Relaxed surfaces of TlGa2B3O9 (C2/c)

Miller indices refer to the conventional cell with roughly a = 10.2 Å, b = 4.7 Å, c = 11.9 Å, beta = 98.9°. A slab's termination, or an adsorbate's site, needn't be the most stable one. Unless it was free, the lattice is the bulk crystal's, which may come from another functional.

A (10-2) slab (24 B, 16 Ga, 72 O and 8 Tl atoms), relaxed in r2SCAN+rVV10:
120
Lattice="4.6836 0 0 0 22.0414 0 0 0 24.4597" pbc="T T F"
O 0.598 7.654 7.227
O 4.086 18.674 7.227
O 0.775 0.109 7.373
O 3.752 3.805 7.402
O 3.908 11.13 7.373
O 0.932 14.826 7.402
O 1.251 4.583 7.945
O 3.433 15.604 7.945
B 0.051 1.047 7.995
B 0.032 8.593 8.025
B 4.633 12.068 7.995
B 4.651 19.614 8.025
O 3.328 1.073 8.075
B 4.558 4.647 8.082
Tl 2.265 6.642 8.055
O 3.325 8.686 8.055
O 1.356 12.094 8.075
B 0.126 15.667 8.082
Tl 2.419 17.663 8.055
O 1.358 19.707 8.055
Ga 2.356 2.958 8.248
Ga 2.328 13.979 8.248
Ga 2.444 10.418 8.338
Ga 2.24 21.439 8.338
O 0.746 2.046 8.711
O 3.938 13.067 8.711
O 4.037 5.653 8.938
O 0.781 9.398 8.908
O 0.646 16.674 8.938
O 3.902 20.419 8.908
O 2.862 3.3 10.061
O 3.136 10.638 10.136
O 1.822 14.321 10.061
O 1.548 21.658 10.136
O 1.588 6.861 10.195
O 3.096 17.881 10.195
O 3.691 0.31 10.848
Tl 0.022 2.295 10.822
O 3.702 7.817 10.84
Ga 0.037 9.61 10.776
O 0.993 11.331 10.848
Tl 4.662 13.315 10.822
O 0.981 18.838 10.84
Ga 4.647 20.631 10.776
O 0.924 4.346 10.863
B 2.294 4.273 10.858
Ga 4.638 6.034 10.877
B 2.307 7.81 10.858
B 2.39 15.294 10.858
O 3.76 15.366 10.863
Ga 0.045 17.055 10.877
B 2.376 18.83 10.858
B 2.335 0.398 10.976
B 2.349 11.419 10.976
O 1.618 8.778 11.539
O 3.065 19.798 11.539
O 3.058 5.067 11.674
O 1.625 16.087 11.674
O 1.773 1.328 11.811
O 2.911 12.349 11.811
O 4.114 10.017 12.649
O 0.569 21.038 12.649
O 0.716 6.278 12.785
O 3.967 17.299 12.785
O 3.96 2.567 12.921
O 0.723 13.588 12.921
B 4.676 10.947 13.484
B 0.007 21.968 13.484
O 3.335 0.014 13.612
O 1.36 3.528 13.62
B 4.649 3.536 13.601
Ga 2.297 5.311 13.583
O 3.266 6.999 13.597
B 4.636 7.072 13.601
Tl 2.364 9.051 13.638
O 1.349 11.035 13.612
O 3.323 14.549 13.62
B 0.034 14.556 13.601
Ga 2.387 16.332 13.583
O 1.418 18.02 13.597
B 0.048 18.093 13.601
Tl 2.32 20.071 13.638
Ga 2.379 1.735 13.683
Ga 2.305 12.756 13.683
O 0.794 0.708 14.323
O 3.93 4.484 14.265
O 3.89 11.728 14.323
O 0.754 15.505 14.265
O 0.52 8.045 14.398
O 4.163 19.066 14.398
O 1.695 5.692 15.522
O 2.988 16.712 15.522
O 3.123 1.947 15.552
O 1.56 12.967 15.552
O 3.087 9.299 15.748
O 1.596 20.319 15.748
Ga 0.102 0.927 16.122
Ga 4.581 11.948 16.122
Ga 0.014 8.387 16.212
Ga 4.67 19.408 16.212
O 0.983 2.659 16.404
B 2.374 2.752 16.435
Tl 4.607 4.703 16.405
B 2.216 6.698 16.377
O 0.986 10.272 16.385
O 3.7 13.679 16.404
B 2.309 13.773 16.435
Tl 0.077 15.724 16.405
B 2.468 17.719 16.377
O 3.698 21.292 16.385
O 3.593 6.762 16.515
B 2.393 10.298 16.465
O 1.091 17.783 16.515
B 2.291 21.319 16.465
O 1.567 0.215 17.087
O 1.41 7.54 17.057
O 3.117 11.236 17.087
O 3.274 18.561 17.057
O 2.939 3.691 17.233
O 1.744 14.712 17.233

A (310) slab (24 B, 16 Ga, 72 O and 8 Tl atoms), relaxed in r2SCAN+rVV10:
120
Lattice="8.7019 0 0 -1.1186 11.8562 0 0 0 24.4752" pbc="T T F"
O 0.01 1.847 7.158
O 6.492 4.924 7.159
O 4.096 1.259 7.376
O 0.421 9.029 7.445
O 5.256 9.722 7.385
O 2.637 5.668 7.462
B 5.385 4.99 7.928
O 7.073 7.845 7.907
O 6.452 0.187 8.019
B 8.428 2.841 8.024
O 3.075 8.019 7.998
B 4.705 10.801 7.976
O 1.181 11.647 7.997
B 2.969 1.017 8.067
O 4.608 3.832 8.127
O 0.589 3.935 8.07
Tl -0.554 5.883 8.094
B 2.353 6.815 8.113
B -0.758 8.905 8.098
Tl -1.089 11.838 8.104
Ga 5.557 1.979 8.279
Ga 2.576 3.969 8.291
Ga 5.1 8.07 8.253
Ga 1.92 9.74 8.283
O 5.063 6.154 8.658
O 3.53 10.646 8.723
O 2.426 2.054 8.898
O 7.289 2.812 8.882
O 1.233 6.866 8.977
O 7.545 9.865 9.038
O 4.955 1.599 10.032
O 2.615 4.586 10.067
O 5.219 8.634 10.135
O 1.456 9.443 10.135
O 0.229 0.83 10.193
O 7.499 5.401 10.221
Ga 1.847 1.69 10.806
Ga 7.461 3.504 10.842
B 1.487 4.603 10.85
Tl 4.459 5.579 10.784
O 3.248 7.433 10.78
Ga 1.28 7.563 10.841
O -0.721 7.706 10.784
B 0.93 10.516 10.844
Tl 3.81 11.417 10.827
O 1.578 11.728 10.85
B 7.811 0.622 10.947
B 4.641 2.588 10.925
O 0.751 3.432 10.904
B 4.079 8.506 10.926
Ga 6.926 9.461 10.88
O 6.042 11.259 10.866
O 5.499 3.654 10.96
B 7.248 6.538 10.954
O 1.179 5.727 11.564
O -0.19 10.315 11.593
O 7.296 1.669 11.695
O 3.506 2.511 11.697
O 6.158 6.572 11.787
O 3.756 9.469 11.831
O 1.185 1.317 12.644
O 7.485 4.214 12.688
O 1.435 8.275 12.779
O 6.348 9.117 12.78
O 5.132 0.471 12.882
O 3.762 5.059 12.911
B 0.863 2.28 13.549
B 6.395 4.248 13.522
O -0.558 7.132 13.515
B 5.832 10.164 13.529
B 4.011 0.27 13.631
Ga 6.717 1.324 13.595
Ga 3.661 3.223 13.635
B 3.455 6.183 13.626
Ga 6.182 7.282 13.633
O 4.191 7.354 13.571
B 0.3 8.198 13.55
O 2.244 10.914 13.626
Tl 0.013 11.225 13.648
O 6.482 11.383 13.61
O 5.663 3.08 13.691
O 1.694 3.353 13.696
Tl 0.482 5.207 13.691
Ga 3.095 9.096 13.669
O 3.486 1.343 14.34
O 8.425 2.152 14.34
O 6.144 5.385 14.254
O 4.713 9.956 14.282
O 2.327 6.199 14.408
O -0.013 9.187 14.443
O 6.099 0.92 15.437
O 3.708 3.92 15.498
O 6.354 7.974 15.593
O 2.516 8.732 15.578
O 1.412 0.14 15.752
O -0.122 4.632 15.817
Ga 3.021 1.046 16.192
Ga -0.159 2.716 16.223
Ga 2.366 6.817 16.184
Ga -0.615 8.807 16.196
O 0.334 6.954 16.349
B 5.699 1.881 16.378
B 2.589 3.97 16.362
Tl 5.495 4.903 16.381
O 4.352 6.851 16.405
B 1.973 9.769 16.408
Tl 4.912 10.804 16.371
O 1.867 2.767 16.477
B -0.444 5.796 16.547
B 5.215 7.945 16.452
O 7.192 10.599 16.456
O 2.642 10.995 16.478
B -0.882 11.841 16.499
O 6.57 2.94 16.569
O 4.52 1.757 17.03
O 2.304 5.118 17.013
O 8.387 1.064 17.09
O 0.845 9.527 17.099
O 7.152 5.862 17.316
O 4.932 8.939 17.317

A (001) slab (12 B, 8 Ga, 36 O and 4 Tl atoms), relaxed in r2SCAN+rVV10 with the first 24 atoms held:
60
Lattice="5.6437 0 0 -1.7569 8.5227 0 0 0 26.157" pbc="T T F"
B 2.483 1.443 11.115
B 4.426 5.704 11.115
O 3.065 2.675 11.241
O -0.635 6.936 11.241
O 5.082 1.036 12.009
O 1.382 5.297 12.009
Ga 4.755 2.971 12.179
Ga 1.055 7.232 12.179
O 2.338 0.661 12.251
O 4.281 4.922 12.251
B 5.212 0.196 13.078
O 0.936 3.194 13.078
B 1.512 4.458 13.078
O 2.879 7.456 13.078
O 3.748 2.592 13.906
O 0.048 6.853 13.906
Ga 1.963 1.67 13.978
Ga 3.907 5.931 13.978
O 0.288 0.649 14.148
O 2.231 4.91 14.148
O 2.848 0.2 14.916
O -0.852 4.461 14.916
B 4.243 3.214 15.042
B 0.543 7.475 15.042
O 3.537 5.002 7.065
B 3.706 3.743 7.494
O 2.712 2.8 7.584
O 1.41 7.954 7.999
O -0.661 3.579 8.118
Ga -0.996 5.964 8.162
O -1.307 7.709 8.169
Ga 2.94 1.162 8.35
O 0.82 5.834 8.826
B 1.354 7.114 9.053
O 4.557 1.567 9.184
B -0.545 2.795 9.231
O 1.901 1.138 9.918
O 3.863 5.344 9.907
Tl 1.918 4.334 10.075
Tl 3.862 8.408 10.069
O 1.832 7.406 10.331
O 0.056 3.237 10.382
O 1.587 2.446 15.726
O 3.483 6.711 15.878
Tl 4.715 0.33 16.021
Tl 1.209 4.641 16.124
O 4.385 2.526 16.222
O 0.643 6.871 16.255
B 1.591 1.807 16.922
O 0.876 0.654 17.129
B 3.674 6.091 17.139
O 3.2 4.817 17.285
Ga 0.028 7.688 17.846
Ga 4.426 3.528 17.919
O 2.356 2.211 17.974
O 0.346 4.389 17.972
O 4.227 6.72 18.205
O 3.239 0.015 18.509
B 3.309 1.391 18.608
O 4.376 2.076 19.046

A (001) slab (12 B, 8 Ga, 36 O and 4 Tl atoms), relaxed in r2SCAN+rVV10:
60
Lattice="4.6836 0 0 0 10.2698 0 0 0 26.157" pbc="T T F"
O 3.175 0.972 7.051
B 4.266 1.481 7.601
O 0.673 0.819 8.069
O 4.013 2.812 8.112
O 3.577 5.699 8.071
O 1.496 7.953 8.099
Ga 2.176 1.866 8.334
Ga 4.616 7.096 8.437
O 1.409 3.462 8.906
O 3.603 8.615 8.913
B 0.066 3.392 9.148
B 2.235 8.469 9.093
Tl 2.522 5.214 9.859
O 2.87 1.207 9.989
O 0.64 6.351 10.077
Tl 4.655 10.156 10.137
O 4.157 3.718 10.324
O 1.744 8.888 10.345
B 2.314 1.598 11.197
O 0.946 1.654 11.212
B 0.044 6.756 11.233
O 3.363 6.868 11.214
O 1.681 4.241 11.869
Ga 0.051 3.136 12.133
O 3.962 9.385 12.084
Ga 2.371 8.238 12.167
O 3.085 1.845 12.302
O 0.785 7.039 12.348
B 2.354 4.661 12.977
O 3.751 4.662 13.037
O 1.409 9.795 13.12
B 0.012 9.796 13.18
O 3.126 7.418 13.809
O 0.743 2.342 13.855
Ga 2.393 1.051 14.024
Ga 0.029 6.219 13.99
O 1.62 5.072 14.073
O 4.023 10.216 14.288
O 3.287 2.533 14.945
O 1.022 7.588 14.943
B 2.386 7.701 14.924
B 4.656 2.589 14.96
O 1.815 0.469 15.833
O 4.086 5.568 15.812
Tl 2.314 4.3 16.02
O 2.982 8.106 16.08
O 0.528 2.98 16.168
Tl 0.18 9.242 16.298
B 2.408 0.795 17.009
B 4.577 5.988 17.063
O 1.261 5.842 17.244
O 3.751 0.725 17.251
Ga 2.274 7.361 17.72
Ga 4.518 2.321 17.823
O 1.671 1.375 18.045
O 3.014 3.368 18.088
O 3.838 6.504 18.058
O 1.235 8.758 18.086
B 1.924 2.706 18.556
O 0.833 3.215 19.106

A (10-2) slab (36 B, 24 Ga, 108 O and 12 Tl atoms), relaxed in r2SCAN+rVV10 with the first 60 atoms held:
180
Lattice="4.6836 0 0 0 22.0414 0 0 0 29.9376" pbc="T T F"
O 4.123 10.022 12.678
O 0.561 21.043 12.678
O 0.77 6.318 12.801
O 3.913 17.339 12.801
O 3.974 2.536 12.944
O 0.71 13.557 12.944
Ga 2.349 5.306 13.525
B 0.001 10.936 13.539
Ga 2.334 16.327 13.525
B 4.683 21.957 13.539
O 3.32 -0.002 13.636
B 0.001 3.501 13.599
O 1.389 3.501 13.599
O 3.32 7.003 13.563
Tl 2.342 9.011 13.599
O 1.363 11.019 13.636
O 3.295 14.522 13.599
B 4.683 14.522 13.599
O 1.363 18.024 13.563
Tl 2.342 20.032 13.599
Ga 2.349 1.695 13.674
B 4.683 7.086 13.659
Ga 2.334 12.716 13.674
B 0.001 18.107 13.659
O 3.974 4.466 14.255
O 0.71 15.486 14.255
O 0.77 0.684 14.397
O 3.913 11.704 14.397
O 0.561 8 14.521
O 4.123 19.021 14.521
O 1.781 5.679 15.417
O 2.902 16.699 15.417
O 3.112 1.974 15.54
O 1.571 12.995 15.54
O 3.051 9.213 15.683
O 1.632 20.234 15.683
Ga 0.008 0.963 16.264
O 0.978 2.66 16.302
Tl 0 4.668 16.338
B 2.343 6.593 16.278
O 0.953 10.178 16.338
B 2.341 10.178 16.338
Ga 4.676 11.984 16.264
O 3.705 13.681 16.302
Tl 0 15.688 16.338
B 2.341 17.613 16.278
B 2.342 21.199 16.338
O 3.731 21.199 16.338
B 2.341 2.743 16.398
O 3.705 6.676 16.375
Ga 4.676 8.373 16.413
B 2.343 13.764 16.398
O 0.978 17.696 16.375
Ga 0.008 19.393 16.413
O 1.632 0.122 16.994
O 3.051 11.143 16.994
O 1.571 7.361 17.136
O 3.112 18.382 17.136
O 2.902 3.657 17.26
O 1.781 14.678 17.26
O 0.607 7.648 7.234
O 4.077 18.669 7.234
O 0.777 0.119 7.376
O 3.761 3.809 7.411
O 3.907 11.139 7.376
O 0.923 14.83 7.411
B 0.052 1.054 8.002
O 1.262 4.58 7.955
Tl 2.283 6.637 8.049
B 0.043 8.594 8.027
B 4.631 12.075 8.002
O 3.422 15.601 7.955
Tl 2.401 17.658 8.049
B 4.641 19.614 8.027
O 3.328 1.081 8.076
B 4.568 4.647 8.095
O 3.335 8.687 8.052
O 1.355 12.101 8.076
B 0.116 15.668 8.095
O 1.348 19.708 8.052
Ga 2.364 2.952 8.248
Ga 2.32 13.973 8.248
Ga 2.446 10.417 8.337
Ga 2.238 21.437 8.337
O 0.748 2.048 8.726
O 3.936 13.068 8.726
O 0.788 9.406 8.905
O 3.895 20.426 8.905
O 4.049 5.652 8.952
O 0.634 16.672 8.952
O 2.866 3.291 10.065
O 3.139 10.638 10.137
O 1.818 14.311 10.065
O 1.545 21.658 10.137
O 1.609 6.856 10.192
O 3.074 17.877 10.192
O 3.689 0.313 10.85
Tl 0.024 2.299 10.837
B 2.323 7.815 10.842
O 3.716 7.828 10.832
Ga 0.035 9.624 10.791
O 0.995 11.334 10.85
Tl 4.66 13.319 10.837
O 0.967 18.849 10.832
B 2.361 18.836 10.842
Ga 4.649 20.645 10.791
B 2.307 4.269 10.855
O 0.939 4.354 10.877
Ga 4.667 6.053 10.899
B 2.377 15.29 10.855
O 3.744 15.374 10.877
Ga 0.017 17.074 10.899
B 2.334 0.393 10.977
B 2.35 11.414 10.977
O 1.627 8.787 11.513
O 3.056 19.807 11.513
O 3.086 5.056 11.67
O 1.597 16.076 11.67
O 1.768 1.316 11.816
O 2.916 12.337 11.816
O 4.109 1.342 18.121
O 0.574 12.363 18.121
O 3.939 8.623 18.267
O 0.745 19.644 18.267
O 0.715 4.892 18.425
O 3.969 15.913 18.425
B 4.676 2.265 18.961
Ga 2.359 7.626 19.038
B 0.008 13.286 18.961
Ga 2.325 18.646 19.038
Tl 2.366 0.36 19.101
O 1.347 2.345 19.088
Ga 2.307 4.055 19.147
B 0.019 5.864 19.096
O 3.309 5.851 19.106
O 1.402 9.325 19.061
B 0.035 9.41 19.082
Tl 2.318 11.38 19.101
O 3.337 13.366 19.088
Ga 2.376 15.076 19.147
O 1.375 16.872 19.106
B 4.665 16.885 19.096
O 3.281 20.346 19.061
B 4.648 20.431 19.082
O 0.732 6.823 19.746
O 3.951 17.844 19.746
O 3.887 3.041 19.801
O 0.797 14.062 19.801
O 4.159 10.388 19.873
O 0.524 21.409 19.873
O 1.554 4.273 21.032
O 2.976 8.027 20.986
O 3.13 15.294 21.032
O 1.707 19.048 20.986
O 3.09 0.611 21.212
O 1.594 11.631 21.212
Ga 4.579 3.262 21.601
Ga 0.104 14.283 21.601
Ga 4.661 10.727 21.689
Ga 0.022 21.748 21.689
B 2.458 9.032 21.843
B 2.226 20.052 21.843
O 0.986 1.578 21.862
B 2.394 1.604 21.935
O 3.69 4.991 21.886
B 2.299 5.085 21.911
Tl 0.059 7.042 21.889
B 2.289 12.625 21.935
O 3.697 12.598 21.862
O 0.993 16.012 21.886
B 2.385 16.106 21.911
Tl 4.625 18.062 21.889
O 1.08 9.099 21.983
O 3.603 20.119 21.983
O 3.265 9.87 22.527
O 1.419 20.891 22.527
O 3.118 2.54 22.561
O 1.565 13.56 22.561
O 1.735 6.031 22.704
O 2.948 17.052 22.704
